Relaxed structures: I4/mmm Sr4P2O(001) on I-4 BAsO4(100)

4 cells of Sr4P2O(001) on 3 of BAsO4(100), with [1-10] along [001]; the film is strained by +0.3% and −1.7% in the plane and +0.5% along its normal. The learned potential PET-MAD placed the film on the substrate, for up to three pairs of terminations. DFT then relaxed up to 6 Å on each side of the interface, with the rest of the substrate held and the rest of the film rigid, and the same atoms of each slab alone.

The interface (27 As, 27 B, 120 O, 24 P and 48 Sr atoms), relaxed in r2SCAN+rVV10:
246
Lattice="0 6.8046 0 -13.3417 0 0 0 0 57.6" pbc="T T F"
O -10.385 4.058 6.592
O -5.937 4.058 6.592
O -1.49 4.058 6.592
O -12.418 5.933 7.284
O -7.971 5.933 7.284
O -3.524 5.933 7.284
As -11.061 4.945 7.731
As -6.614 4.945 7.731
As -2.167 4.945 7.731
B -13.204 6.535 8.227
B -8.757 6.535 8.227
B -4.31 6.535 8.227
O -10.047 6.198 8.476
O -5.6 6.198 8.476
O -1.152 6.198 8.476
O -12.642 0.785 8.936
O -8.195 0.785 8.936
O -3.748 0.785 8.936
O -11.795 4.258 9.131
O -7.348 4.258 9.131
O -2.9 4.258 9.131
O -10.142 2.603 9.413
O -5.695 2.603 9.413
O -1.248 2.603 9.413
B -11.128 3.441 10.115
B -6.681 3.441 10.115
B -2.234 3.441 10.115
As -8.924 1.728 10.164
As -4.477 1.728 10.164
As -0.03 1.728 10.164
O -12.133 2.638 10.847
O -7.686 2.638 10.847
O -3.239 2.638 10.847
O -10.395 4.206 11.139
O -5.947 4.206 11.139
O -1.5 4.206 11.139
O -9.627 0.8 11.381
O -5.18 0.8 11.381
O -0.732 0.8 11.381
O -12.349 6.006 11.647
O -7.902 6.006 11.647
O -3.455 6.006 11.647
B -8.895 0 12.373
B -4.447 0 12.373
B 0 0 12.373
As -11.118 5.103 12.373
As -6.671 5.103 12.373
As -2.224 5.103 12.373
O -9.886 6.006 13.107
O -5.439 6.006 13.107
O -0.992 6.006 13.107
O -12.608 0.798 13.365
O -8.161 0.798 13.365
O -3.714 0.798 13.365
O -11.852 4.2 13.605
O -7.404 4.2 13.605
O -2.957 4.2 13.605
O -10.126 2.604 13.863
O -5.679 2.604 13.863
O -1.232 2.604 13.863
As -8.895 1.701 14.597
As -4.447 1.701 14.597
As 0 1.701 14.597
B -11.118 3.402 14.597
B -6.671 3.402 14.597
B -2.224 3.402 14.597
O -12.11 2.604 15.331
O -7.663 2.604 15.331
O -3.216 2.604 15.331
O -10.384 4.2 15.589
O -5.937 4.2 15.589
O -1.49 4.2 15.589
O -9.628 0.798 15.829
O -5.181 0.798 15.829
O -0.734 0.798 15.829
O -12.35 6.006 16.087
O -7.902 6.006 16.087
O -3.455 6.006 16.087
B -8.895 0 16.821
B -4.447 0 16.821
B 0 0 16.821
As -11.118 5.103 16.821
As -6.671 5.103 16.821
As -2.224 5.103 16.821
O -9.886 6.006 17.554
O -5.439 6.006 17.554
O -0.992 6.006 17.554
O -12.608 0.798 17.813
O -8.161 0.798 17.813
O -3.714 0.798 17.813
O -11.852 4.2 18.052
O -7.404 4.2 18.052
O -2.957 4.2 18.052
O -10.126 2.604 18.311
O -5.679 2.604 18.311
O -1.232 2.604 18.311
As -8.895 1.701 19.044
As -4.447 1.701 19.044
As 0 1.701 19.044
B -11.118 3.402 19.044
B -6.671 3.402 19.044
B -2.224 3.402 19.044
O -12.11 2.604 19.778
O -7.663 2.604 19.778
O -3.216 2.604 19.778
O -10.384 4.2 20.036
O -5.937 4.2 20.036
O -1.49 4.2 20.036
O -9.628 0.798 20.276
O -5.181 0.798 20.276
O -0.734 0.798 20.276
O -12.35 6.006 20.534
O -7.902 6.006 20.534
O -3.455 6.006 20.534
As -11.126 5.091 21.278
As -6.678 5.101 21.254
As -2.232 5.095 21.257
B -8.898 6.803 21.259
B -4.455 6.79 21.259
B -0.008 6.79 21.264
O -9.887 6.005 21.987
O -5.449 5.997 21.986
O -1.009 5.99 21.983
O -8.15 0.801 22.239
O -12.638 0.765 22.274
O -3.723 0.763 22.28
O -11.832 4.222 22.535
O -7.394 4.178 22.465
O -2.97 4.179 22.468
O -10.159 2.555 22.722
O -5.67 2.578 22.767
O -1.244 2.584 22.759
As -8.878 1.741 23.432
As -4.432 1.7 23.481
As -0.022 1.674 23.494
B -11.098 3.377 23.545
B -6.645 3.426 23.49
B -2.222 3.405 23.473
O -12.149 2.555 24.217
O -7.659 2.618 24.204
O -3.217 2.593 24.215
O -1.53 4.247 24.438
O -5.962 4.247 24.451
O -0.795 0.669 24.629
O -10.402 4.03 24.571
O -9.561 0.804 24.68
O -5.159 0.817 24.767
O -7.623 6.249 24.966
O -3.391 6.122 25.081
B -8.92 6.527 25.292
B -4.649 6.512 25.43
As -11.308 5.269 25.562
As -6.838 4.878 25.825
As -2.285 4.966 25.779
B -0.348 0.307 25.93
O -9.63 5.814 26.178
O -5.431 5.909 26.387
O -1.083 5.97 26.449
O -12.788 0.817 26.688
O -2.933 3.929 26.843
O -11.669 4.516 27.035
Sr -9.879 3.606 28.391
Sr -12.773 6.166 28.626
Sr -2.712 2.989 29.034
Sr -6.098 6.073 29.084
O -7.357 3.842 29.243
P -6.083 2.839 29.697
P -9.647 6.343 29.781
P -2.926 6.361 29.786
P -12.922 3.014 29.882
Sr -7.884 4.498 31.719
O -6.231 6.264 31.705
Sr -7.988 1.126 31.791
Sr -4.59 1.243 31.846
Sr -1.211 1.186 31.847
Sr -11.252 1.264 31.784
O -2.874 2.914 31.942
Sr -1.175 4.646 31.89
Sr -11.186 4.658 31.932
Sr -4.473 4.665 31.975
O -9.552 2.898 32.215
O -12.871 6.335 32.216
P -12.885 2.916 34.036
P -6.214 2.916 34.036
P -9.55 6.318 34.036
P -2.879 6.318 34.036
Sr -9.551 2.916 34.669
Sr -2.88 2.916 34.669
Sr -12.886 6.319 34.669
Sr -6.216 6.319 34.669
Sr -12.888 2.916 37.072
Sr -6.217 2.916 37.072
Sr -9.552 6.318 37.072
Sr -2.881 6.318 37.072
P -9.553 2.916 37.706
P -2.882 2.916 37.706
P -12.888 6.318 37.706
P -6.217 6.318 37.706
Sr -11.219 1.215 39.877
Sr -7.883 1.215 39.877
Sr -4.548 1.215 39.877
Sr -1.212 1.215 39.877
O -12.886 2.917 39.877
O -6.216 2.917 39.877
Sr -11.218 4.617 39.877
Sr -7.884 4.617 39.877
Sr -4.547 4.617 39.877
Sr -1.213 4.617 39.877
O -9.551 6.32 39.877
O -2.88 6.32 39.877
P -9.55 2.916 42.048
P -2.879 2.916 42.048
P -12.885 6.318 42.048
P -6.214 6.318 42.048
Sr -12.886 2.916 42.682
Sr -6.216 2.916 42.682
Sr -9.551 6.319 42.682
Sr -2.88 6.319 42.682
Sr -9.552 2.916 45.084
Sr -2.881 2.916 45.084
Sr -12.888 6.318 45.084
Sr -6.217 6.318 45.084
P -12.888 2.916 45.718
P -6.217 2.916 45.718
P -9.553 6.318 45.718
P -2.882 6.318 45.718
Sr -11.219 1.213 47.938
Sr -7.886 1.214 47.939
Sr -4.548 1.213 47.938
Sr -1.215 1.214 47.939
Sr -11.221 4.616 47.939
Sr -7.883 4.616 47.938
Sr -4.55 4.616 47.939
Sr -1.212 4.616 47.938
O -9.552 2.916 48.063
O -2.881 2.916 48.063
O -12.887 6.318 48.063
O -6.217 6.318 48.063
P -12.886 2.908 50.092
P -6.216 2.908 50.092
P -9.551 6.31 50.092
P -2.88 6.31 50.092
Sr -9.557 2.927 50.662
Sr -2.886 2.927 50.662
Sr -12.892 6.329 50.662
Sr -6.222 6.329 50.662

The strained slab of I4/mmm Sr4P2O(001) alone (12 O, 24 P and 48 Sr atoms), relaxed in r2SCAN+rVV10:
84
Lattice="0 6.8046 0 -13.3417 0 0 0 0 35.84" pbc="T T F"
Sr -9.586 2.682 7.157
Sr -2.916 2.679 7.157
Sr -12.926 6.08 7.157
Sr -6.255 6.082 7.158
P -12.924 2.679 7.706
P -6.253 2.678 7.707
P -9.588 6.079 7.706
P -2.918 6.08 7.707
O -9.588 2.679 9.712
O -2.917 2.679 9.713
O -12.924 6.081 9.712
O -6.253 6.081 9.713
Sr -11.165 0.885 9.853
Sr -4.494 0.885 9.855
Sr -7.828 1.072 9.856
Sr -1.157 1.071 9.856
Sr -11.348 4.287 9.855
Sr -4.677 4.287 9.854
Sr -8.013 4.474 9.857
Sr -1.342 4.473 9.857
P -12.924 2.679 12.084
P -6.253 2.679 12.084
P -9.588 6.082 12.084
P -2.917 6.082 12.084
Sr -9.59 2.68 12.717
Sr -2.919 2.68 12.717
Sr -12.925 6.082 12.717
Sr -6.254 6.082 12.717
Sr -12.926 2.679 15.12
Sr -6.256 2.679 15.12
Sr -9.591 6.082 15.12
Sr -2.92 6.082 15.12
P -9.592 2.679 15.754
P -2.921 2.679 15.754
P -12.927 6.082 15.754
P -6.256 6.082 15.754
Sr -11.258 0.979 17.924
Sr -7.921 0.979 17.925
Sr -4.587 0.979 17.924
Sr -1.251 0.979 17.925
O -12.925 2.681 17.925
O -6.254 2.681 17.925
Sr -11.257 4.381 17.925
Sr -7.922 4.381 17.924
Sr -4.586 4.381 17.925
Sr -1.252 4.381 17.924
O -9.59 6.083 17.925
O -2.919 6.083 17.925
P -9.588 2.679 20.096
P -2.917 2.679 20.096
P -12.924 6.082 20.096
P -6.253 6.082 20.096
Sr -12.925 2.68 20.73
Sr -6.254 2.68 20.73
Sr -9.59 6.082 20.73
Sr -2.919 6.082 20.73
Sr -9.591 2.68 23.132
Sr -2.92 2.68 23.132
Sr -12.926 6.082 23.132
Sr -6.256 6.082 23.132
P -12.927 2.679 23.767
P -6.256 2.679 23.767
P -9.592 6.082 23.767
P -2.921 6.082 23.767
Sr -11.258 0.977 25.986
Sr -7.924 0.977 25.987
Sr -4.587 0.977 25.986
Sr -1.254 0.977 25.987
Sr -11.26 4.38 25.987
Sr -7.922 4.379 25.986
Sr -4.589 4.38 25.987
Sr -1.251 4.379 25.986
O -9.591 2.679 26.112
O -2.92 2.679 26.112
O -12.926 6.081 26.112
O -6.255 6.081 26.112
P -12.925 2.671 28.14
P -6.254 2.671 28.14
P -9.59 6.073 28.14
P -2.919 6.073 28.14
Sr -9.596 2.69 28.71
Sr -2.925 2.69 28.71
Sr -12.931 6.093 28.71
Sr -6.26 6.093 28.71
